Relaxed structures: F-43m BN(110) on F-43m CdSe(110)

3 cells of BN(110) on 1 of CdSe(110), with [1-1-2] along [1-10]; the film is strained by −2.3% and −2.3% in the plane and +0.6% along its normal. The learned potential PET-MAD placed the film on the substrate, for up to three pairs of terminations. DFT then relaxed up to 6 Å on each side of the interface, with the rest of the substrate held and the rest of the film rigid, and the same atoms of each slab alone.

The interface (33 B, 11 Cd, 33 N and 11 Se atoms), relaxed in r2SCAN+rVV10:
88
Lattice="4.3211 0 0 0 6.1109 0 0 0 50.4" pbc="T T F"
Se 2.166 1.693 6.883
Cd 0.005 0.479 7.615
Cd 2.165 3.071 9.107
Se 0.004 4.598 9.277
Se 2.165 1.574 11.345
Cd 0.005 0.041 11.433
Cd 2.161 3.055 13.539
Se 0 4.583 13.539
Cd 0 0 15.7
Se 2.161 1.528 15.7
Cd 2.161 3.055 17.86
Se 0 4.583 17.86
Cd 0 0 20.021
Se 2.161 1.528 20.021
Cd 2.161 3.055 22.181
Se 0 4.583 22.181
Cd 0.023 0.028 24.307
Se 2.181 1.537 24.333
Se 4.315 4.579 26.443
Cd 2.142 3.108 26.462
Cd 0.18 0.166 28.404
Se 2.305 1.595 28.575
N 0.121 1.901 30.72
N 2.993 3.94 30.695
N 1.516 5.945 30.707
B 1.46 1.32 30.769
B 4.256 3.297 30.932
B 2.8 5.328 30.933
B 3.689 1.372 31.955
N 2.259 1.879 31.966
B 2.232 3.393 31.958
N 0.805 3.917 31.986
B 0.788 5.439 31.968
N 3.679 5.958 31.98
B 1.523 1.368 33.277
N 0.08 1.872 33.285
B 0.077 3.398 33.3
N 2.956 3.91 33.282
B 2.955 5.44 33.298
N 1.514 5.948 33.282
B 3.684 1.369 34.563
N 2.24 1.876 34.563
B 2.244 3.406 34.563
N 0.8 3.913 34.563
B 0.804 5.443 34.563
N 3.681 5.95 34.563
B 1.524 1.369 35.847
N 0.08 1.876 35.847
B 0.083 3.406 35.847
N 2.961 3.913 35.847
B 2.964 5.443 35.847
N 1.52 5.95 35.847
B 3.684 1.369 37.131
N 2.24 1.876 37.131
B 2.244 3.406 37.131
N 0.8 3.913 37.131
B 0.804 5.443 37.131
N 3.681 5.95 37.131
B 1.524 1.369 38.414
N 0.08 1.876 38.415
B 0.083 3.406 38.414
N 2.961 3.913 38.415
B 2.964 5.443 38.414
N 1.52 5.95 38.415
B 3.684 1.369 39.698
N 2.24 1.876 39.699
B 2.244 3.406 39.698
N 0.8 3.913 39.699
B 0.804 5.443 39.698
N 3.681 5.95 39.699
B 1.522 1.367 40.959
N 0.078 1.875 40.978
B 0.081 3.404 40.959
N 2.959 3.912 40.978
B 2.962 5.441 40.959
N 1.519 5.949 40.978
B 3.681 1.366 42.3
N 2.253 1.884 42.281
B 2.24 3.403 42.3
N 0.812 3.921 42.281
B 0.8 5.44 42.3
N 3.693 5.958 42.281
B 1.37 1.26 43.332
B 4.251 3.297 43.332
B 2.81 5.334 43.332
N 0.11 1.896 43.565
N 2.99 3.933 43.565
N 1.55 5.97 43.565

The strained slab of F-43m BN(110) alone (33 B and 33 N atoms), relaxed in r2SCAN+rVV10:
66
Lattice="4.3211 0 0 0 6.1109 0 0 0 25.92" pbc="T T F"
N 0.111 1.907 6.521
N 2.99 3.943 6.521
N 1.55 5.98 6.521
B 1.377 1.274 6.747
B 4.256 3.311 6.747
B 2.816 5.348 6.748
B 3.676 1.373 7.777
N 2.249 1.892 7.806
B 2.235 3.41 7.777
N 0.808 3.928 7.806
B 0.795 5.447 7.777
N 3.689 5.965 7.806
B 1.52 1.375 9.124
N 0.078 1.884 9.11
B 0.079 3.413 9.124
N 2.958 3.921 9.111
B 2.96 5.449 9.124
N 1.518 5.957 9.11
B 3.684 1.378 10.392
N 2.24 1.885 10.392
B 2.244 3.415 10.392
N 0.8 3.922 10.392
B 0.804 5.452 10.392
N 3.681 5.959 10.392
B 1.524 1.378 11.676
N 0.08 1.885 11.676
B 0.083 3.415 11.676
N 2.961 3.922 11.676
B 2.964 5.452 11.676
N 1.52 5.959 11.676
B 3.684 1.378 12.959
N 2.24 1.885 12.96
B 2.244 3.415 12.959
N 0.8 3.922 12.96
B 0.804 5.452 12.959
N 3.681 5.959 12.96
B 1.524 1.378 14.243
N 0.08 1.885 14.243
B 0.083 3.415 14.243
N 2.961 3.922 14.243
B 2.964 5.452 14.243
N 1.52 5.959 14.243
B 3.684 1.378 15.527
N 2.24 1.885 15.527
B 2.244 3.415 15.527
N 0.8 3.922 15.527
B 0.804 5.452 15.527
N 3.681 5.959 15.527
B 1.522 1.376 16.788
N 0.078 1.884 16.807
B 0.081 3.413 16.788
N 2.959 3.921 16.807
B 2.962 5.45 16.788
N 1.519 5.958 16.807
B 3.681 1.375 18.129
N 2.253 1.893 18.109
B 2.24 3.412 18.129
N 0.812 3.93 18.109
B 0.8 5.449 18.129
N 3.693 5.967 18.109
B 1.37 1.269 19.16
B 4.251 3.306 19.16
B 2.81 5.343 19.16
N 0.11 1.905 19.394
N 2.99 3.942 19.394
N 1.55 5.979 19.394
